Relaxed structures from a DFT study of an interstitial O2 molecule in amorphous In-Ga-Zn oxide (In:Ga:Zn = 2:1:3)

They can include metastable forms and reference structures, such as a clean host or a free molecule. Learned potentials proposed many of the starting structures, and made any amorphous part.

A periodic cell (Ga12In24O90Zn36), relaxed in r2SCAN:
162
Lattice="12.6289 0 0 0 12.6289 0 0 0 12.6289" pbc="T T T"
O 8.128 2.75 0.052
O 5.854 9.274 0.311
O 10.387 4.819 0.504
Zn 4.21 5.577 0.517
Zn 11.827 11.892 0.589
O 5.755 4.387 0.667
O 7.668 7.05 0.74
O 0.223 6.965 0.755
O 0.738 0.497 0.911
O 0.684 3.666 0.879
O 4.354 11.951 0.934
O 8.443 10.306 0.989
In 6.334 11.202 0.981
Zn 11.801 8.716 1.139
Zn 8.906 1.471 1.162
Zn 8.999 5.858 1.513
Zn 4.589 1.178 1.639
O 1.965 10.16 1.737
Zn 1.5 2.186 1.82
In 1.467 5.607 1.851
In 5.898 7.991 1.938
In 11.521 3.699 1.956
Zn 2.013 12.072 2.059
O 4.687 6.386 2.189
O 6.154 2.032 2.327
O 10.977 11.619 2.328
O 8.37 0.165 2.425
Ga 6.287 3.898 2.385
Ga 9.206 11.159 2.474
O 10.122 2.327 2.625
O 2.938 1.226 2.747
O 7.946 4.616 2.799
O 9.832 6.792 2.945
O 11.819 8.85 3.037
O 2.586 4.253 3.11
Ga 2.512 8.966 3.062
O 6.16 11.521 3.052
O 12.458 5.119 3.177
O 2.158 7.153 3.242
O 4.359 9.142 3.187
O 0.182 2.347 3.28
In 11.521 0.717 3.382
Zn 11.701 6.871 3.362
O 7.029 7.85 3.625
O 0.683 12.089 3.59
In 6.908 0.732 3.894
O 5.162 4.122 3.884
Zn 3.891 2.606 4.015
Zn 9.102 3.365 3.956
In 3.826 5.856 4.022
Ga 4.91 10.676 4.031
O 9.072 10.291 4.079
Zn 12.607 10.35 4.141
In 8.372 6.256 4.312
In 1.037 3.89 4.575
Ga 7.704 9.202 4.632
Zn 10.568 8.664 4.709
O 1.658 9.409 4.696
O 3.493 11.569 4.722
In 1.999 0.47 4.782
O 5.129 1.381 5.037
O 7.725 2.471 5.018
O 9.768 4.735 5.211
O 11.952 7.022 5.333
O 11.047 0.456 5.364
O 6.132 9.972 5.379
O 2.37 2.39 5.452
Zn 6.137 3.639 5.525
O 8.882 8.024 5.532
O 2.12 5.534 5.635
O 7.963 12.477 5.592
O 7.168 5.306 5.727
In 1.353 7.543 5.691
O 11.462 10.049 5.765
Zn 9.924 11.441 5.779
O 4.646 6.5 5.903
O 12.198 3.386 5.992
Zn 11.448 5.266 6.067
Zn 5.075 8.475 6.315
In 2.668 10.631 6.441
Ga 8.068 1.49 6.593
Ga 11.402 1.811 6.598
O 1.305 12.188 6.569
Zn 8.701 4.632 6.814
O 3.265 8.7 6.76
In 4.643 1.141 7.038
Zn 6.428 6.463 7.002
In 6.859 11.262 7.03
O 4.912 3.47 7.103
O 8.92 10.468 7.21
Zn 1.65 2.454 7.337
In 3.539 5.228 7.271
O 9.753 1.608 7.359
O 4.618 11.493 7.395
O 6.692 8.349 7.503
Zn 8.769 8.441 7.459
Zn 11.871 9.156 7.492
O 6.666 0.756 7.72
O 0.822 7.932 7.721
O 7.885 3.249 7.819
O 11.619 5.438 8.013
O 8.681 6.229 7.998
O 12.595 1.644 8.078
O 3.05 1.384 8.304
O 2.015 4.14 8.305
In 0.555 12.127 8.584
O 5.746 5.751 8.677
O 10.43 8.249 8.671
Zn 2.644 8.529 8.66
O 2.227 10.662 8.707
Ga 10.327 6.408 8.841
In 6.132 3.659 8.883
In 0.807 6.021 8.937
O 11.779 10.575 8.88
O 2.902 6.577 9.002
Zn 8.937 2.13 9.081
O 7.083 10.843 9.11
Zn 9.285 10.914 9.059
Ga 4.003 11.047 9.13
Zn 6.395 9.025 9.348
Zn 3.084 2.785 9.649
Zn 7.555 6.276 9.593
Zn 12.433 2.963 9.679
O 4.468 9.31 9.669
O 9.143 0.18 9.802
In 6.829 0.062 10.004
O 6.942 2.119 10.126
Zn 4.309 5.816 10.12
O 10.47 2.619 10.338
O 4.552 3.822 10.336
O 4.735 12.292 10.252
O 12.32 0.196 10.451
O 9.924 5.797 10.538
O 0.129 7.509 10.527
O 0.078 4.769 10.578
O 7.405 7.921 10.562
In 11.469 9.282 10.571
O 1.505 2.407 10.741
Ga 10.63 0.772 10.756
O 7.334 4.726 10.82
O 9.529 10.185 10.883
In 9.239 3.996 11.471
Zn 1.117 0.765 11.649
Zn 4.567 8.686 11.576
O 2.317 11.811 11.62
O 4.904 6.741 11.683
Zn 1.462 4.031 11.764
In 11.536 6.203 11.844
O 2.647 8.825 11.848
In 6.097 2.853 11.904
Zn 1.596 7.277 11.889
Ga 3.976 12.611 11.878
Zn 6.666 6.045 12.092
Zn 8.914 11.616 12.057
O 7.122 12.338 12.069
In 8.526 8.636 12.171
O 10.564 8.101 12.332
O 4.352 1.734 12.364
O 12.502 10.175 12.403
O 10.278 0.348 12.529
O 2.421 5.562 12.509
Ga 1.765 10.257 12.491

A periodic cell (Ga12In24O92Zn36, net moment 2 μB), relaxed in r2SCAN:
164
Lattice="12.6289 0 0 0 12.6289 0 0 0 12.6289" pbc="T T T"
O 4.745 0.931 0.147
O 8.392 2.725 0.104
O 6.36 9.059 0.253
Zn 4.256 5.553 0.434
O 5.817 4.235 0.511
O 10.434 4.824 0.467
Zn 11.803 11.906 0.507
O 7.753 6.839 0.625
O 0.199 7.007 0.748
O 0.679 3.704 0.837
In 6.36 11.114 0.781
O 0.619 0.61 0.899
O 3.42 3.131 0.911
O 8.512 10.412 0.977
Zn 11.774 8.777 1.103
Zn 9.149 1.433 1.232
Zn 9.039 5.764 1.537
O 1.981 10.2 1.69
Zn 1.494 2.223 1.829
In 1.481 5.602 1.782
In 11.531 3.731 1.942
In 6.065 7.807 1.852
Zn 4.606 0.887 2.045
Zn 1.712 12.066 2.035
O 6.14 2.167 2.241
O 5.01 6.071 2.194
O 10.954 11.738 2.271
Ga 6.159 4.121 2.378
O 8.321 0.215 2.467
Ga 9.213 11.229 2.482
O 10.143 2.385 2.711
O 5.703 11.891 2.691
O 2.843 1.086 2.753
O 7.89 4.653 2.838
O 9.866 6.718 2.957
O 2.384 7.134 2.976
O 11.78 8.885 3.01
Ga 2.592 8.968 2.954
O 4.464 9.127 2.98
O 2.587 4.258 3.123
O 12.492 5.16 3.14
O 0.184 2.395 3.271
Zn 11.738 6.911 3.287
In 11.538 0.758 3.407
O 7.1 7.837 3.6
O 0.621 12.088 3.655
In 6.867 0.863 3.867
Ga 4.905 10.695 3.852
Zn 9.028 3.397 3.983
O 5.137 4.122 3.976
In 3.841 5.875 4.01
Zn 3.833 2.688 4.072
Zn 0.003 10.312 4.135
O 9.057 10.369 4.082
In 8.412 6.258 4.351
In 1.031 3.958 4.556
Ga 7.745 9.204 4.603
O 1.682 9.31 4.577
O 3.433 11.444 4.587
In 2.068 0.453 4.756
Zn 10.637 8.606 4.763
O 4.994 1.305 4.968
O 7.608 2.56 5.053
O 6.141 10.06 5.174
O 9.732 4.711 5.284
O 11.979 7.023 5.287
O 11.007 0.455 5.366
O 2.33 2.412 5.403
O 8.918 8.062 5.53
O 7.861 12.556 5.548
Zn 6.107 3.791 5.633
O 2.158 5.604 5.583
In 1.367 7.569 5.735
O 7.178 5.394 5.783
O 11.482 10.054 5.75
Zn 9.941 11.429 5.751
O 4.667 6.546 5.878
O 12.229 3.417 5.987
Zn 11.419 5.29 6.061
Zn 5.059 8.523 6.199
In 2.672 10.631 6.384
Ga 11.377 1.845 6.539
O 1.314 12.179 6.512
Ga 7.977 1.543 6.585
O 3.257 8.713 6.73
Zn 8.646 4.635 6.904
In 6.809 11.3 6.949
In 4.598 1.253 7.037
Zn 6.436 6.566 7.048
O 9.688 1.847 7.203
Zn 1.519 2.553 7.234
O 4.901 3.516 7.171
O 8.889 10.547 7.174
In 3.561 5.296 7.315
O 4.616 11.525 7.261
O 6.67 8.51 7.375
Zn 8.767 8.507 7.46
Zn 11.882 9.226 7.501
O 6.609 0.83 7.718
O 0.802 7.993 7.713
O 12.523 1.657 8.032
O 7.775 3.312 7.979
O 11.58 5.49 7.996
O 8.668 6.321 7.967
O 2.912 1.447 8.193
O 1.891 4.248 8.179
O 10.432 8.326 8.639
In 0.6 12.189 8.553
O 5.713 5.868 8.695
Zn 2.637 8.613 8.68
O 2.261 10.697 8.656
Ga 10.306 6.49 8.824
In 0.771 6.101 8.912
O 11.854 10.627 8.859
Zn 9.036 2.249 8.983
O 2.861 6.668 8.964
Zn 9.165 10.984 9.046
Ga 4.056 11.069 9.005
O 7.035 10.95 9.058
In 6.055 3.745 9.152
Zn 6.381 9.092 9.283
Zn 2.939 2.895 9.478
Zn 12.387 3.058 9.605
Zn 7.557 6.363 9.598
O 4.491 9.365 9.635
O 9.109 0.332 9.691
In 6.78 0.181 9.931
O 4.64 12.449 10.039
Zn 4.271 6.05 10.146
O 4.233 4.072 10.18
O 10.49 2.679 10.28
O 7.586 8.088 10.34
O 12.295 0.21 10.422
O 6.59 2.148 10.404
O 0.053 4.856 10.548
O 9.933 5.862 10.517
O 0.082 7.576 10.507
In 11.444 9.361 10.542
O 1.395 2.469 10.641
Ga 10.615 0.818 10.685
O 7.42 4.749 10.665
O 9.533 10.291 10.826
In 9.267 4.047 11.422
Zn 1.056 0.858 11.625
Zn 1.419 4.106 11.691
O 4.99 6.844 11.74
O 2.618 8.827 11.716
Zn 4.615 8.913 11.677
O 2.207 11.908 11.669
Ga 4.007 12.266 11.741
In 11.504 6.289 11.836
Zn 1.562 7.308 11.862
Zn 8.948 11.653 12.043
O 7.191 12.466 12.041
Zn 6.648 5.782 12.09
In 8.445 8.613 12.156
O 3.326 2.89 12.335
O 10.516 8.185 12.312
O 12.511 10.204 12.392
Ga 1.801 10.259 12.434
O 10.3 0.399 12.47
In 6.391 2.23 12.485
O 2.439 5.624 12.47
O 4.483 10.744 12.588

A periodic cell (Ga12In24O92Zn36, net moment 2 μB), relaxed in HSE06:
164
Lattice="12.6289 0 0 0 12.6289 0 0 0 12.6289" pbc="T T T"
O 4.76 0.932 0.148
O 8.388 2.717 0.097
O 6.37 9.054 0.289
Zn 4.251 5.609 0.447
O 5.804 4.232 0.526
O 10.431 4.819 0.464
Zn 11.792 11.909 0.52
O 7.753 6.837 0.626
O 0.174 6.982 0.748
In 6.372 11.104 0.783
O 0.628 0.582 0.878
O 3.432 3.122 0.9
O 0.667 3.689 0.854
O 8.516 10.42 0.984
Zn 11.767 8.768 1.097
Zn 9.154 1.436 1.237
Zn 9.033 5.763 1.543
O 1.99 10.193 1.692
Zn 1.442 2.173 1.83
In 1.469 5.591 1.788
In 11.523 3.736 1.943
In 6.086 7.804 1.873
Zn 4.615 0.858 2.046
Zn 1.707 12.053 2.046
O 5.011 6.093 2.202
O 6.126 2.168 2.255
O 10.93 11.781 2.276
Ga 6.155 4.116 2.383
O 8.302 0.229 2.471
Ga 9.198 11.25 2.489
O 2.843 1.078 2.746
O 10.143 2.4 2.714
O 5.709 11.874 2.691
O 7.876 4.662 2.845
O 2.396 7.123 2.947
Ga 2.601 8.955 2.949
O 9.865 6.7 2.966
O 11.769 8.885 3.006
O 4.465 9.124 2.996
O 2.575 4.262 3.125
O 12.489 5.148 3.136
O 0.158 2.388 3.272
Zn 11.736 6.903 3.281
In 11.526 0.761 3.434
O 7.122 7.855 3.604
O 0.612 12.09 3.661
In 6.857 0.875 3.871
Ga 4.908 10.69 3.857
Zn 9.018 3.414 3.987
O 5.118 4.13 3.965
In 3.827 5.871 4.002
Zn 3.823 2.686 4.069
Zn 0.02 10.296 4.143
O 9.05 10.394 4.086
In 8.415 6.272 4.356
In 1.024 3.945 4.545
Ga 7.755 9.22 4.612
O 1.688 9.283 4.564
O 3.438 11.441 4.594
In 2.072 0.437 4.747
Zn 10.654 8.6 4.768
O 4.985 1.308 4.97
O 7.597 2.567 5.052
O 6.147 10.065 5.176
O 9.719 4.726 5.29
O 11.989 7.025 5.274
O 11.004 0.456 5.38
O 2.306 2.394 5.379
O 8.928 8.074 5.523
Zn 6.104 3.82 5.616
O 2.142 5.607 5.569
O 7.823 12.575 5.551
In 1.364 7.569 5.733
O 7.176 5.418 5.775
O 11.496 10.043 5.76
Zn 9.963 11.407 5.763
O 4.642 6.536 5.877
O 12.215 3.418 5.962
Zn 11.415 5.294 6.057
Zn 5.062 8.517 6.188
In 2.708 10.656 6.404
Ga 11.374 1.855 6.54
O 1.332 12.175 6.51
Ga 7.967 1.556 6.581
O 3.263 8.737 6.715
Zn 8.629 4.652 6.908
In 6.807 11.319 6.947
In 4.621 1.281 7.032
Zn 6.412 6.554 7.058
O 9.68 1.864 7.188
Zn 1.535 2.53 7.225
O 4.9 3.545 7.155
O 8.874 10.554 7.175
In 3.53 5.274 7.288
O 4.631 11.533 7.269
O 6.665 8.498 7.369
Zn 8.764 8.498 7.453
Zn 11.896 9.213 7.516
O 6.607 0.848 7.723
O 0.821 7.979 7.706
O 12.531 1.649 8.014
O 7.772 3.316 7.985
O 11.594 5.523 7.984
O 8.685 6.33 7.973
O 2.949 1.464 8.176
O 1.877 4.24 8.162
In 0.595 12.173 8.535
O 10.433 8.331 8.642
O 2.276 10.716 8.649
O 5.768 5.872 8.724
Zn 2.661 8.602 8.653
Ga 10.318 6.497 8.825
In 0.776 6.098 8.908
O 2.867 6.646 8.934
O 11.895 10.606 8.877
Zn 9.038 2.24 8.974
O 7.021 10.967 9.047
Ga 4.067 11.072 9.008
Zn 9.132 10.986 9.054
In 6.07 3.756 9.16
Zn 6.384 9.094 9.269
Zn 2.934 2.907 9.476
Zn 12.403 3.037 9.616
Zn 7.583 6.368 9.613
O 4.491 9.366 9.634
O 9.108 0.334 9.689
In 6.769 0.186 9.937
O 4.644 12.44 10.049
O 4.252 4.069 10.145
Zn 4.29 6.039 10.119
O 10.485 2.676 10.282
O 12.297 0.235 10.385
O 6.584 2.148 10.411
O 7.578 8.099 10.358
O 0.042 4.867 10.53
O 9.942 5.851 10.509
O 0.071 7.576 10.512
In 11.438 9.358 10.544
Ga 10.613 0.816 10.679
O 1.413 2.478 10.664
O 7.443 4.749 10.686
O 9.544 10.29 10.821
In 9.275 4.04 11.427
Zn 1.066 0.833 11.599
Zn 1.362 4.121 11.711
O 4.989 6.841 11.726
O 2.611 8.817 11.746
Zn 4.608 8.906 11.683
O 2.229 11.897 11.684
In 11.489 6.295 11.827
Ga 4.027 12.257 11.752
Zn 1.545 7.304 11.877
Zn 8.945 11.645 12.039
O 7.183 12.437 12.027
Zn 6.64 5.771 12.101
In 8.436 8.606 12.165
O 10.501 8.184 12.307
O 3.391 2.904 12.352
O 12.507 10.203 12.396
Ga 1.795 10.255 12.44
O 10.297 0.391 12.455
In 6.392 2.242 12.483
O 2.427 5.618 12.497
O 4.51 10.738 12.586

A periodic cell (Ga12In24O90Zn36), relaxed in HSE06:
162
Lattice="12.6289 0 0 0 12.6289 0 0 0 12.6289" pbc="T T T"
O 8.133 2.737 0.037
O 5.83 9.268 0.352
O 10.384 4.818 0.502
Zn 4.213 5.585 0.529
Zn 11.822 11.901 0.596
O 5.75 4.376 0.67
O 7.678 7.062 0.738
O 0.204 6.946 0.754
O 0.738 0.496 0.899
O 0.67 3.662 0.884
O 4.386 11.952 0.915
O 8.45 10.305 0.988
In 6.341 11.19 0.981
Zn 11.81 8.712 1.131
Zn 8.919 1.477 1.167
Zn 8.991 5.857 1.525
Zn 4.589 1.173 1.623
O 1.979 10.165 1.745
Zn 1.484 2.175 1.824
In 1.454 5.598 1.852
In 11.515 3.701 1.953
In 5.903 7.986 1.957
Zn 1.986 12.075 2.069
O 4.72 6.372 2.208
O 10.956 11.664 2.329
O 8.342 0.17 2.416
O 6.124 2.042 2.361
Ga 6.266 3.905 2.395
Ga 9.195 11.177 2.473
O 10.122 2.343 2.632
O 2.936 1.219 2.742
O 7.922 4.627 2.809
O 9.828 6.778 2.958
O 11.811 8.853 3.033
O 6.148 11.526 3.046
O 2.568 4.262 3.11
Ga 2.52 8.96 3.063
O 12.452 5.109 3.169
O 2.174 7.146 3.204
O 4.362 9.134 3.204
O 0.163 2.348 3.27
In 11.517 0.727 3.403
Zn 11.698 6.865 3.357
O 7.047 7.865 3.623
O 0.675 12.095 3.608
In 6.893 0.732 3.895
O 5.137 4.118 3.894
Zn 3.896 2.583 4.025
Zn 9.079 3.379 3.959
In 3.81 5.85 4.014
Ga 4.915 10.672 4.03
O 9.068 10.309 4.075
Zn 12.621 10.337 4.155
In 8.373 6.268 4.32
In 1.03 3.878 4.559
Ga 7.713 9.214 4.632
Zn 10.577 8.665 4.708
O 1.662 9.379 4.696
O 3.488 11.546 4.722
In 2.014 0.448 4.786
O 5.111 1.348 5.049
O 7.702 2.473 5.017
O 9.753 4.742 5.221
O 11.956 7.022 5.321
O 11.042 0.461 5.372
O 2.345 2.373 5.429
O 6.143 9.98 5.377
Zn 6.137 3.67 5.526
O 8.886 8.036 5.524
O 2.103 5.54 5.619
O 7.946 12.488 5.59
O 7.166 5.332 5.725
In 1.339 7.538 5.694
O 11.464 10.043 5.773
Zn 9.926 11.431 5.782
O 4.622 6.49 5.904
O 12.193 3.386 5.971
Zn 11.442 5.265 6.064
Zn 5.082 8.476 6.301
In 2.69 10.637 6.456
Ga 8.061 1.499 6.585
Ga 11.4 1.82 6.597
O 1.324 12.177 6.571
Zn 8.684 4.649 6.825
O 3.28 8.72 6.762
In 4.663 1.138 7.045
Zn 6.4 6.452 7.017
In 6.862 11.275 7.024
O 4.907 3.493 7.101
In 3.507 5.216 7.246
O 8.907 10.471 7.213
O 9.744 1.642 7.343
Zn 1.659 2.441 7.324
O 4.633 11.495 7.396
O 6.685 8.34 7.5
Zn 8.765 8.43 7.451
Zn 11.88 9.152 7.506
O 6.67 0.761 7.719
O 0.838 7.919 7.714
O 7.866 3.253 7.813
O 11.633 5.465 8.008
O 8.697 6.238 8.008
O 12.601 1.636 8.058
O 3.077 1.4 8.285
O 2.006 4.137 8.287
Zn 2.662 8.517 8.646
In 0.562 12.117 8.574
O 5.79 5.745 8.706
O 10.434 8.254 8.673
O 2.247 10.679 8.704
Ga 10.34 6.418 8.844
In 6.125 3.657 8.875
In 0.811 6.02 8.94
O 11.839 10.554 8.901
O 2.909 6.554 8.98
Zn 8.926 2.128 9.073
O 7.071 10.857 9.1
Zn 9.232 10.905 9.075
Ga 4.02 11.04 9.127
Zn 6.398 9.023 9.344
Zn 3.081 2.794 9.638
Zn 7.578 6.275 9.613
Zn 12.443 2.948 9.686
O 4.474 9.311 9.684
O 9.139 0.181 9.794
In 6.822 0.068 10.01
O 6.933 2.12 10.12
Zn 4.33 5.815 10.105
O 4.739 12.292 10.242
O 10.459 2.618 10.336
O 4.561 3.82 10.32
O 12.322 0.226 10.419
O 9.941 5.784 10.532
O 0.128 7.506 10.53
O 0.085 4.775 10.572
O 7.418 7.934 10.571
In 11.476 9.281 10.572
Ga 10.624 0.772 10.742
O 1.515 2.414 10.747
O 7.356 4.731 10.85
O 9.54 10.177 10.882
In 9.248 3.992 11.479
Zn 1.12 0.754 11.633
Zn 4.558 8.678 11.598
O 2.334 11.815 11.636
O 4.901 6.732 11.684
Zn 1.445 4.037 11.777
In 11.533 6.203 11.836
In 6.111 2.871 11.894
Zn 1.586 7.276 11.907
O 2.639 8.822 11.871
Ga 3.998 12.609 11.871
Zn 6.663 6.05 12.107
Zn 8.914 11.608 12.054
O 7.116 12.296 12.051
In 8.544 8.631 12.172
O 4.388 1.728 12.349
O 10.57 8.101 12.318
O 12.51 10.18 12.408
O 10.278 0.339 12.508
O 2.417 5.562 12.537
Ga 1.771 10.264 12.5

A periodic cell (Ga12In24O90Zn36), relaxed in r2SCAN:
162
Lattice="12.6289 0 0 0 12.6289 0 0 0 12.6289" pbc="T T T"
O 8.407 2.688 0.069
O 5.904 9.219 0.319
O 5.812 4.221 0.503
O 10.422 4.848 0.494
Zn 11.824 11.868 0.58
O 0.27 6.953 0.744
O 7.701 7.003 0.681
O 0.727 0.482 0.909
O 0.676 3.636 0.875
O 4.305 11.897 0.915
O 8.403 10.393 0.985
In 6.278 11.166 0.969
Zn 11.842 8.725 1.114
Zn 9.168 1.47 1.256
Zn 8.999 5.831 1.525
Zn 4.49 1.095 1.729
O 1.951 10.125 1.706
Zn 1.488 2.162 1.822
In 1.585 5.547 1.785
In 5.918 7.831 1.887
In 11.535 3.758 1.988
Zn 1.948 12.021 2.067
O 6.075 2.119 2.201
O 10.942 11.676 2.311
Ga 6.071 4.245 2.394
O 5.138 6.004 2.351
O 8.38 0.254 2.487
Ga 9.168 11.224 2.497
O 10.164 2.398 2.729
O 2.876 1.162 2.796
O 7.867 4.65 2.803
O 9.887 6.69 2.966
O 2.403 7.086 3.017
O 11.803 8.849 3.012
Ga 2.571 8.922 2.988
O 6.124 11.591 3.017
O 2.627 4.181 3.098
O 4.426 9.095 3.084
O 12.562 5.15 3.151
O 0.194 2.348 3.288
Zn 11.763 6.877 3.307
In 11.548 0.718 3.416
O 7.124 7.887 3.545
O 0.673 12.058 3.62
In 6.837 0.817 3.861
Zn 8.997 3.402 3.965
O 5.134 4.03 4.043
In 3.873 5.819 4.034
Ga 4.931 10.636 3.973
Zn 3.866 2.579 4.056
Zn 0.011 10.299 4.132
O 9.072 10.336 4.087
In 8.377 6.266 4.325
In 1.064 3.893 4.561
Ga 7.719 9.217 4.609
O 1.676 9.296 4.601
O 3.464 11.462 4.645
Zn 10.603 8.613 4.722
In 2.041 0.44 4.779
O 5.044 1.28 5.055
O 7.64 2.503 5.065
O 9.716 4.716 5.266
O 11.967 7.015 5.297
O 6.122 9.962 5.338
O 11.045 0.433 5.385
O 2.355 2.375 5.472
O 8.893 8.052 5.53
O 2.145 5.562 5.584
O 7.9 12.489 5.573
Zn 6.134 3.719 5.671
In 1.354 7.548 5.734
O 11.47 10.038 5.745
O 7.175 5.361 5.77
Zn 9.923 11.419 5.762
O 4.66 6.503 5.937
O 12.206 3.407 5.965
Zn 11.418 5.269 6.033
Zn 5.06 8.468 6.309
In 2.73 10.653 6.45
Ga 8.037 1.466 6.575
Ga 11.4 1.838 6.551
O 1.352 12.184 6.575
O 3.242 8.709 6.748
Zn 8.661 4.63 6.896
In 6.83 11.267 7.011
In 4.653 1.229 7.1
Zn 6.469 6.521 7.056
O 8.913 10.513 7.226
O 9.721 1.755 7.262
Zn 1.624 2.458 7.326
O 4.941 3.506 7.256
In 3.527 5.221 7.267
O 4.621 11.511 7.419
O 6.684 8.442 7.484
Zn 8.768 8.479 7.46
Zn 11.849 9.207 7.491
O 0.77 7.967 7.716
O 6.672 0.796 7.753
O 12.568 1.638 8.043
O 7.835 3.335 8.024
O 11.6 5.476 7.976
O 8.686 6.32 7.987
O 1.942 4.181 8.249
O 3.035 1.434 8.341
Zn 2.542 8.595 8.645
In 0.567 12.146 8.582
O 5.82 5.853 8.732
O 10.435 8.309 8.693
O 2.239 10.659 8.719
Ga 10.337 6.465 8.819
In 0.777 6.041 8.925
O 2.855 6.653 8.893
O 11.81 10.601 8.88
Zn 9.034 2.208 9.019
O 7.073 10.922 9.123
Zn 9.203 10.959 9.093
In 6.112 3.771 9.197
Ga 4.014 11.028 9.16
Zn 6.399 9.088 9.338
Zn 3.027 2.889 9.627
Zn 12.423 2.972 9.629
Zn 7.641 6.374 9.662
O 4.484 9.293 9.691
O 9.093 0.294 9.79
In 6.782 0.154 9.972
Zn 4.35 6.188 9.975
O 10.507 2.643 10.314
O 4.28 4.139 10.349
O 4.725 12.258 10.295
O 12.295 0.202 10.436
O 6.624 2.138 10.381
O 0.028 4.786 10.536
O 9.952 5.863 10.522
O 0.15 7.537 10.525
O 7.487 8.061 10.509
In 11.447 9.322 10.562
O 1.457 2.401 10.707
Ga 10.617 0.797 10.752
O 7.432 4.781 10.766
O 9.519 10.298 10.914
In 9.29 4.042 11.435
Zn 1.082 0.77 11.642
Zn 4.593 8.649 11.608
O 2.276 11.809 11.586
Zn 1.342 4.015 11.737
O 4.937 6.702 11.713
In 11.546 6.255 11.842
O 2.668 8.813 11.829
Ga 3.913 0.001 11.884
Zn 1.638 7.249 11.882
Zn 8.84 11.711 12.082
Zn 6.64 5.866 12.173
In 8.511 8.671 12.19
O 7.043 12.533 12.162
Zn 4.198 4.802 12.268
O 10.564 8.154 12.322
O 4.269 1.729 12.444
O 2.431 5.489 12.442
O 12.511 10.176 12.387
O 10.301 0.346 12.523
In 6.383 2.256 12.468
Ga 1.773 10.244 12.458

A periodic cell (Ga12In24O92Zn36, charge -1, net moment 1 μB), relaxed in r2SCAN:
164
Lattice="12.6289 0 0 0 12.6289 0 0 0 12.6289" pbc="T T T"
O 5.799 9.3 0.299
O 2.788 2.855 0.355
O 10.346 4.894 0.512
Zn 4.22 5.445 0.491
O 6.027 4.481 0.626
Zn 11.848 11.902 0.586
O 7.663 7.116 0.726
O 0.207 7.023 0.787
O 0.757 0.483 0.872
O 0.498 3.793 0.874
O 8.447 10.301 0.976
In 6.31 11.219 0.977
O 4.282 11.956 0.99
O 3.744 3.441 1.07
Zn 11.798 8.757 1.127
Zn 8.96 1.45 1.161
Zn 8.983 5.934 1.511
Zn 4.587 1.286 1.569
O 1.947 10.168 1.723
Zn 1.416 2.192 1.751
In 1.438 5.615 1.851
In 5.864 7.979 1.896
In 11.434 3.775 2.014
Zn 2.117 12.099 2.014
O 4.644 6.381 2.139
O 6.215 2.054 2.295
O 10.974 11.636 2.319
O 8.363 0.158 2.402
Ga 6.342 3.915 2.368
Ga 9.206 11.158 2.454
O 10.112 2.326 2.653
O 2.943 1.23 2.769
O 7.992 4.64 2.812
O 9.823 6.853 2.954
O 11.809 8.893 3.026
O 6.179 11.504 3.047
Ga 2.489 8.982 3.05
O 2.534 4.317 3.202
O 12.427 5.157 3.228
O 4.34 9.136 3.174
O 0.185 2.371 3.266
O 2.131 7.173 3.267
In 11.547 0.727 3.374
Zn 11.703 6.922 3.354
O 0.704 12.104 3.549
O 6.999 7.85 3.596
O 5.168 4.143 3.83
In 6.898 0.746 3.866
Zn 3.852 2.658 3.941
Zn 9.101 3.374 3.98
In 3.823 5.884 3.999
Ga 4.909 10.668 4.008
O 9.06 10.293 4.06
Zn 12.599 10.389 4.118
In 8.36 6.273 4.307
In 1.004 3.9 4.61
Ga 7.684 9.205 4.595
In 2.028 0.495 4.729
Zn 10.545 8.694 4.69
O 1.641 9.437 4.687
O 3.509 11.576 4.701
O 5.121 1.436 5.009
O 7.718 2.475 5.005
O 9.755 4.772 5.206
O 11.033 0.463 5.345
O 11.922 7.077 5.34
O 6.123 9.966 5.362
O 2.358 2.405 5.465
Zn 6.106 3.629 5.488
O 8.856 8.04 5.514
O 7.944 12.486 5.57
O 7.144 5.305 5.707
O 2.059 5.555 5.686
In 1.34 7.561 5.676
O 11.453 10.077 5.743
Zn 9.909 11.457 5.761
O 4.619 6.495 5.89
O 12.123 3.398 5.968
Zn 11.434 5.306 6.053
Zn 5.065 8.479 6.304
In 2.652 10.637 6.401
O 1.327 12.223 6.538
Ga 8.048 1.5 6.584
Ga 11.378 1.811 6.589
O 3.252 8.703 6.727
Zn 8.681 4.648 6.8
In 4.626 1.142 7.002
Zn 6.392 6.45 6.984
In 6.851 11.267 7.009
O 4.894 3.483 7.085
O 8.912 10.475 7.184
Zn 1.666 2.41 7.347
In 3.5 5.208 7.253
O 9.733 1.579 7.359
Zn 8.756 8.445 7.439
O 4.613 11.476 7.354
O 6.681 8.335 7.486
Zn 11.863 9.158 7.458
O 6.64 0.755 7.698
O 0.818 7.939 7.716
O 7.87 3.245 7.768
O 12.586 1.635 8.046
O 11.627 5.449 7.999
O 8.693 6.233 7.985
O 3.079 1.377 8.32
O 1.996 4.114 8.309
In 0.55 12.127 8.549
O 10.425 8.263 8.636
Zn 2.636 8.512 8.628
O 5.766 5.744 8.677
O 2.215 10.652 8.666
Ga 10.338 6.426 8.824
O 11.776 10.576 8.842
In 6.125 3.644 8.853
In 0.809 6.026 8.939
O 2.908 6.556 8.975
Zn 9.285 10.922 9.034
Zn 8.915 2.122 9.079
O 7.09 10.841 9.084
Ga 3.997 10.998 9.076
Zn 6.397 9.026 9.33
Zn 12.438 2.993 9.646
Zn 7.553 6.28 9.568
O 4.457 9.257 9.618
Zn 3.071 2.797 9.667
O 9.153 0.164 9.801
In 6.814 0.058 10.004
O 7.023 2.117 10.064
Zn 4.314 5.804 10.108
O 4.757 12.177 10.221
O 10.498 2.619 10.29
O 4.57 3.811 10.326
O 12.323 0.151 10.43
O 9.964 5.837 10.529
O 0.137 7.535 10.522
O 7.406 7.923 10.548
In 11.485 9.297 10.548
O 0.083 4.795 10.575
Ga 10.646 0.773 10.731
O 1.446 2.403 10.675
O 7.395 4.721 10.79
O 9.541 10.179 10.851
In 9.32 4.028 11.44
Zn 4.556 8.649 11.548
Zn 1.131 0.761 11.602
O 2.342 11.82 11.596
O 4.907 6.708 11.681
Zn 1.45 4.038 11.793
O 2.644 8.863 11.802
In 6.27 2.897 11.882
In 11.567 6.226 11.862
Zn 1.599 7.313 11.902
Ga 4.044 12.518 11.86
Zn 8.943 11.607 12.04
O 7.143 12.255 12.035
Zn 6.7 6.063 12.071
In 8.542 8.656 12.144
O 4.803 1.504 12.226
O 10.573 8.123 12.319
O 12.506 10.192 12.379
O 10.304 0.338 12.508
O 2.381 5.645 12.514
Ga 1.765 10.278 12.478
O 8.275 2.699 12.603
